Relaxed structures from a DFT study of Si2H6 adsorbed on Si-terminated C54-TiSi2(111) precovered with 8.8 Br per nm²

They can include metastable forms and reference structures, such as a clean host or a free molecule. Learned potentials proposed many of the starting structures, and made any amorphous part.

A slab (Br12H6Si50Ti24), relaxed in rev-vdW-DF2 with the first 30 atoms held:
92
Lattice="11.8869 0 0 -3.2621 11.4608 0 0 0 27.5" pbc="T T F"
Si 0.07 2.651 6
Si 6.014 2.651 6
Si 2.945 6.471 6
Si 8.889 6.471 6
Si -0.123 10.292 6
Si 5.82 10.292 6
Si 3.042 1.896 6.934
Si 8.986 1.896 6.934
Si -0.026 5.716 6.934
Si 5.917 5.716 6.934
Si 2.849 9.536 6.934
Si 8.792 9.536 6.934
Ti 5.072 0.384 7.256
Ti 11.016 0.384 7.256
Ti 2.004 4.204 7.256
Ti 7.947 4.204 7.256
Ti -1.065 8.024 7.256
Ti 4.879 8.024 7.256
Ti -0.968 3.448 8.19
Ti 4.975 3.448 8.19
Ti 1.907 7.269 8.19
Ti 7.85 7.269 8.19
Ti -1.162 11.089 8.19
Ti 4.782 11.089 8.19
Si 1.062 1.936 8.512
Si 7.005 1.936 8.512
Si 3.937 5.757 8.512
Si 9.88 5.757 8.512
Si 0.868 9.577 8.512
Si 6.812 9.577 8.512
Si 9.913 1.242 9.425
Si 0.922 5.043 9.415
Si 6.856 5.023 9.418
Si -2.129 8.787 9.437
Si 3.808 8.859 9.428
Si 3.963 1.228 9.47
Si 2.922 3.489 9.664
Si 8.851 3.498 9.724
Si -0.18 7.272 9.725
Si 5.787 7.275 9.712
Si 8.616 11.103 9.65
Si 2.698 11.154 9.69
Si -0.014 2.659 10.516
Si 2.899 6.575 10.501
Si 5.949 2.722 10.625
Si -0.135 10.352 10.709
Si 5.815 10.389 10.715
Si 8.8 6.402 10.761
Ti 7.737 8.733 10.974
Ti 7.956 1.188 11.069
Ti 4.862 5.045 11.067
Ti 1.814 8.813 11.138
Ti -0.956 4.942 11.162
Ti 2.021 1.177 11.293
Ti 1.883 4.233 11.818
Si -2.263 10.261 11.818
Ti 10.944 0.378 11.937
Si 3.738 10.271 11.874
Ti 5 0.492 11.951
Si 3.921 2.846 12.038
Ti 7.814 4.14 11.978
Ti -1.281 7.847 12.021
Ti 4.735 7.962 11.954
Si 1.018 6.57 12.06
Si 9.885 2.67 12.232
Si 6.774 6.434 12.188
Si 0.325 2.488 12.976
Si 3.223 6.169 13.051
Si 5.832 3.239 13.267
Si 7.022 9.159 13.311
Si 8.51 7.257 13.537
Si 1.182 9.418 13.473
Br 7.121 0.395 13.684
Br 3.159 0.69 13.775
Br -0.669 5.837 13.77
Br 8.85 3.511 14.337
Br -1.061 9.148 14.358
Br 5.185 8.444 14.534
Br 7.394 11.197 14.478
Br 0.552 2.72 15.269
Br 2.985 5.789 15.295
Br 5.499 3.186 15.528
Br 2.045 9.47 15.567
Br 8.431 6.952 15.825
H 8.194 0.967 16.48
H 10.133 4.053 17.31
Si 8.798 1.193 17.828
H 10.101 0.461 17.881
H 7.835 4.222 18.085
Si 9.121 3.479 18.246
H 7.883 0.603 18.852
H 9.61 3.66 19.646

A slab (Br12H6Si50Ti24), relaxed in rev-vdW-DF2 with the first 30 atoms held:
92
Lattice="11.8869 0 0 -3.2621 11.4608 0 0 0 27.5" pbc="T T F"
Si 0.07 2.651 6
Si 6.014 2.651 6
Si 2.945 6.471 6
Si 8.889 6.471 6
Si -0.123 10.292 6
Si 5.82 10.292 6
Si 3.042 1.896 6.934
Si 8.986 1.896 6.934
Si -0.026 5.716 6.934
Si 5.917 5.716 6.934
Si 2.849 9.536 6.934
Si 8.792 9.536 6.934
Ti 5.072 0.384 7.256
Ti 11.016 0.384 7.256
Ti 2.004 4.204 7.256
Ti 7.947 4.204 7.256
Ti -1.065 8.024 7.256
Ti 4.879 8.024 7.256
Ti -0.968 3.448 8.19
Ti 4.975 3.448 8.19
Ti 1.907 7.269 8.19
Ti 7.85 7.269 8.19
Ti -1.162 11.089 8.19
Ti 4.782 11.089 8.19
Si 1.062 1.936 8.512
Si 7.005 1.936 8.512
Si 3.937 5.757 8.512
Si 9.88 5.757 8.512
Si 0.868 9.577 8.512
Si 6.812 9.577 8.512
Si 3.977 1.236 9.439
Si 9.932 1.217 9.424
Si 0.931 5.038 9.404
Si 6.85 5.012 9.421
Si -2.138 8.804 9.424
Si 3.815 8.892 9.425
Si 2.907 3.489 9.723
Si 8.85 3.472 9.708
Si -0.21 7.287 9.672
Si 5.797 7.278 9.714
Si 8.647 11.093 9.66
Si 2.71 11.161 9.711
Si 2.983 6.665 10.46
Si -0.011 2.694 10.563
Si 5.945 2.696 10.646
Si 8.785 6.414 10.742
Si 5.818 10.371 10.698
Si -0.109 10.395 10.79
Ti -1.005 4.965 11.038
Ti 7.75 8.731 10.973
Ti 1.965 1.171 11.064
Ti 7.973 1.166 11.053
Ti 4.851 5.004 11.062
Ti 1.815 8.846 11.154
Ti 10.961 0.335 11.925
Si 1.015 6.578 11.883
Si 3.767 10.243 11.92
Si -2.218 10.283 11.889
Ti 5.063 0.51 11.983
Ti 1.769 4.144 12.015
Ti 7.87 4.124 11.966
Ti -1.275 7.842 11.986
Ti 4.756 7.936 11.984
Si 3.892 2.747 12.086
Si 9.986 2.656 12.211
Si 6.76 6.392 12.165
Si 3.191 6.158 12.912
Si 0.456 2.213 13.106
Si 5.826 3.335 13.233
Si 6.997 9.013 13.325
Si 8.535 7.15 13.514
Br 7.319 0.435 13.618
Br -0.574 5.764 13.627
Si 1.122 9.401 13.564
Br 8.963 3.469 14.308
Br -1.267 9.242 14.284
Br 4.125 0.182 14.452
Br 7.275 11.055 14.459
Br 5.179 8.28 14.595
Br 2.565 4.682 14.653
Br 0.682 1.991 15.407
Br 5.676 3.388 15.529
Br 1.848 8.407 15.493
Br 8.535 6.793 15.801
H 4.216 10.779 16.407
H 8.969 2.612 17.253
H 5.97 0.603 17.801
Si 4.041 11.392 17.759
H 10.361 0.764 17.988
Si 9.044 1.445 18.181
H 4.059 10.289 18.767
H 8.965 1.944 19.586

A slab (Br12H6Si50Ti24), relaxed in rev-vdW-DF2 with the first 30 atoms held:
92
Lattice="11.8869 0 0 -3.2621 11.4608 0 0 0 27.5" pbc="T T F"
Si 0.07 2.651 6
Si 6.014 2.651 6
Si 2.945 6.471 6
Si 8.889 6.471 6
Si -0.123 10.292 6
Si 5.82 10.292 6
Si 3.042 1.896 6.934
Si 8.986 1.896 6.934
Si -0.026 5.716 6.934
Si 5.917 5.716 6.934
Si 2.849 9.536 6.934
Si 8.792 9.536 6.934
Ti 5.072 0.384 7.256
Ti 11.016 0.384 7.256
Ti 2.004 4.204 7.256
Ti 7.947 4.204 7.256
Ti -1.065 8.024 7.256
Ti 4.879 8.024 7.256
Ti -0.968 3.448 8.19
Ti 4.975 3.448 8.19
Ti 1.907 7.269 8.19
Ti 7.85 7.269 8.19
Ti -1.162 11.089 8.19
Ti 4.782 11.089 8.19
Si 1.062 1.936 8.512
Si 7.005 1.936 8.512
Si 3.937 5.757 8.512
Si 9.88 5.757 8.512
Si 0.868 9.577 8.512
Si 6.812 9.577 8.512
Si 3.992 1.231 9.449
Si 9.919 1.224 9.431
Si 0.927 5.036 9.415
Si 6.85 5.025 9.424
Si -2.129 8.793 9.433
Si 3.798 8.861 9.433
Si 2.928 3.469 9.675
Si 8.846 3.487 9.722
Si -0.177 7.275 9.725
Si 5.787 7.283 9.707
Si 8.639 11.087 9.662
Si 2.718 11.151 9.704
Si -0.04 2.678 10.505
Si 2.899 6.583 10.499
Si 5.934 2.708 10.63
Si 8.813 6.409 10.744
Si 5.815 10.374 10.72
Si -0.112 10.395 10.757
Ti 7.759 8.738 10.989
Ti 1.968 1.184 11.087
Ti 7.959 1.179 11.075
Ti 4.843 5.016 11.078
Ti -0.955 4.956 11.151
Ti 1.806 8.825 11.19
Ti 1.855 4.206 11.828
Ti 10.965 0.363 11.927
Si -2.218 10.289 11.883
Si 3.743 10.261 11.915
Ti 5.047 0.529 11.958
Ti 7.838 4.143 11.979
Ti -1.264 7.843 12.027
Ti 4.732 7.948 11.956
Si 3.875 2.778 12.084
Si 6.757 6.42 12.134
Si 1.033 6.566 12.07
Si 9.914 2.66 12.229
Si 0.39 2.396 12.957
Si 3.225 6.145 13.044
Si 5.836 3.238 13.235
Si 7.029 9.137 13.315
Si 8.509 7.17 13.489
Si 1.072 9.55 13.554
Br 7.234 0.378 13.693
Br -0.606 5.85 13.798
Br 3.804 0.371 14.262
Br 8.916 3.488 14.329
Br -1.278 9.203 14.339
Br 5.198 8.391 14.533
Br 7.355 11.174 14.486
Br 0.722 2.547 15.238
Br 3.041 5.58 15.249
Br 5.621 3.204 15.515
Br 1.98 8.995 15.553
Br 8.362 6.841 15.775
H -0.386 7.151 16.921
H -2.826 9.955 17.233
H -0.583 10.87 17.227
Si -1.527 9.982 17.973
Si -0.641 7.821 18.229
H -1.593 6.984 19.02
H 0.65 7.909 18.977
H -1.766 10.578 19.322

A slab (Br12H6Si50Ti24), relaxed in rev-vdW-DF2 with the first 30 atoms held:
92
Lattice="11.8869 0 0 -3.2621 11.4608 0 0 0 27.5" pbc="T T F"
Si 0.07 2.651 6
Si 6.014 2.651 6
Si 2.945 6.471 6
Si 8.889 6.471 6
Si -0.123 10.292 6
Si 5.82 10.292 6
Si 3.042 1.896 6.934
Si 8.986 1.896 6.934
Si -0.026 5.716 6.934
Si 5.917 5.716 6.934
Si 2.849 9.536 6.934
Si 8.792 9.536 6.934
Ti 5.072 0.384 7.256
Ti 11.016 0.384 7.256
Ti 2.004 4.204 7.256
Ti 7.947 4.204 7.256
Ti -1.065 8.024 7.256
Ti 4.879 8.024 7.256
Ti -0.968 3.448 8.19
Ti 4.975 3.448 8.19
Ti 1.907 7.269 8.19
Ti 7.85 7.269 8.19
Ti -1.162 11.089 8.19
Ti 4.782 11.089 8.19
Si 1.062 1.936 8.512
Si 7.005 1.936 8.512
Si 3.937 5.757 8.512
Si 9.88 5.757 8.512
Si 0.868 9.577 8.512
Si 6.812 9.577 8.512
Si 3.977 1.236 9.439
Si 9.932 1.217 9.424
Si 0.931 5.038 9.404
Si 6.85 5.012 9.422
Si -2.138 8.804 9.423
Si 3.815 8.892 9.425
Si 2.907 3.489 9.723
Si 8.85 3.473 9.708
Si -0.21 7.288 9.672
Si 5.797 7.278 9.714
Si 8.647 11.093 9.66
Si 2.71 11.161 9.711
Si 2.983 6.665 10.46
Si -0.011 2.694 10.563
Si 5.945 2.696 10.646
Si 8.785 6.414 10.743
Si 5.818 10.371 10.698
Si -0.109 10.396 10.79
Ti -1.006 4.965 11.038
Ti 7.75 8.732 10.973
Ti 1.965 1.172 11.064
Ti 7.973 1.167 11.053
Ti 4.851 5.004 11.063
Ti 1.814 8.846 11.154
Ti 10.96 0.335 11.925
Si 1.015 6.577 11.883
Si 3.767 10.243 11.919
Si -2.218 10.283 11.889
Ti 5.064 0.51 11.983
Ti 1.769 4.144 12.015
Ti 7.87 4.124 11.966
Ti -1.275 7.842 11.986
Ti 4.756 7.936 11.984
Si 3.892 2.747 12.086
Si 9.986 2.657 12.211
Si 6.76 6.392 12.166
Si 3.192 6.158 12.913
Si 0.456 2.213 13.106
Si 5.826 3.334 13.233
Si 6.996 9.014 13.325
Si 8.535 7.152 13.515
Br 7.321 0.435 13.617
Br -0.575 5.766 13.628
Si 1.121 9.398 13.563
Br 8.962 3.471 14.308
Br -1.271 9.246 14.282
Br 4.129 0.178 14.454
Br 7.275 11.055 14.459
Br 5.177 8.283 14.596
Br 2.565 4.679 14.651
Br 0.687 1.987 15.406
Br 5.676 3.385 15.529
Br 1.84 8.396 15.49
Br 8.535 6.795 15.802
H 4.124 10.765 16.412
H 9.088 2.488 17.207
H 5.978 0.664 17.839
Si 4.009 11.381 17.768
H 10.373 0.576 17.968
Si 9.1 1.336 18.157
H 3.987 10.276 18.774
H 9.061 1.864 19.553

A slab (Br12H6Si50Ti24), relaxed in rev-vdW-DF2 with the first 30 atoms held:
92
Lattice="11.8869 0 0 -3.2621 11.4608 0 0 0 27.5" pbc="T T F"
Si 0.07 2.651 6
Si 6.014 2.651 6
Si 2.945 6.471 6
Si 8.889 6.471 6
Si -0.123 10.292 6
Si 5.82 10.292 6
Si 3.042 1.896 6.934
Si 8.986 1.896 6.934
Si -0.026 5.716 6.934
Si 5.917 5.716 6.934
Si 2.848 9.536 6.934
Si 8.792 9.536 6.934
Ti 5.072 0.384 7.256
Ti 11.016 0.384 7.256
Ti 2.004 4.204 7.256
Ti 7.947 4.204 7.256
Ti -1.065 8.024 7.256
Ti 4.878 8.024 7.256
Ti -0.968 3.448 8.19
Ti 4.975 3.448 8.19
Ti 1.907 7.269 8.19
Ti 7.85 7.269 8.19
Ti -1.162 11.089 8.19
Ti 4.782 11.089 8.19
Si 1.062 1.936 8.512
Si 7.005 1.936 8.512
Si 3.937 5.757 8.512
Si 9.88 5.757 8.512
Si 0.868 9.577 8.512
Si 6.812 9.577 8.512
Si 3.976 1.235 9.439
Si 9.932 1.217 9.424
Si 0.931 5.038 9.404
Si 6.85 5.012 9.421
Si -2.138 8.804 9.424
Si 3.815 8.892 9.425
Si 2.907 3.489 9.723
Si 8.85 3.472 9.708
Si -0.21 7.287 9.671
Si 5.796 7.279 9.713
Si 8.647 11.093 9.661
Si 2.71 11.161 9.711
Si 2.983 6.665 10.46
Si -0.011 2.694 10.563
Si 5.945 2.695 10.646
Si 8.785 6.414 10.742
Si 5.818 10.371 10.698
Si -0.11 10.395 10.79
Ti -1.005 4.965 11.037
Ti 7.751 8.732 10.974
Ti 1.965 1.171 11.064
Ti 7.973 1.167 11.053
Ti 4.85 5.004 11.062
Ti 1.815 8.846 11.154
Ti 10.961 0.335 11.925
Si 1.015 6.577 11.883
Si 3.767 10.243 11.92
Si -2.218 10.283 11.889
Ti 5.063 0.51 11.983
Ti 1.769 4.144 12.015
Ti 7.87 4.125 11.965
Ti -1.275 7.842 11.986
Ti 4.756 7.935 11.984
Si 3.892 2.747 12.086
Si 9.986 2.657 12.211
Si 6.76 6.392 12.165
Si 3.191 6.158 12.912
Si 0.457 2.213 13.105
Si 5.826 3.336 13.233
Si 6.995 9.015 13.324
Si 8.535 7.151 13.512
Br 7.32 0.435 13.618
Br -0.575 5.766 13.628
Si 1.122 9.4 13.563
Br 8.962 3.471 14.308
Br -1.269 9.244 14.283
Br 4.127 0.181 14.453
Br 7.275 11.055 14.459
Br 5.179 8.28 14.595
Br 2.564 4.681 14.652
Br 0.687 1.987 15.406
Br 5.676 3.389 15.529
Br 1.845 8.403 15.491
Br 8.534 6.797 15.8
H 4.194 10.75 16.413
H 9.101 2.509 17.208
H 6.012 0.646 17.806
Si 4.053 11.378 17.761
H 10.406 0.616 17.987
Si 9.12 1.36 18.161
H 4.03 10.283 18.777
H 9.062 1.891 19.555
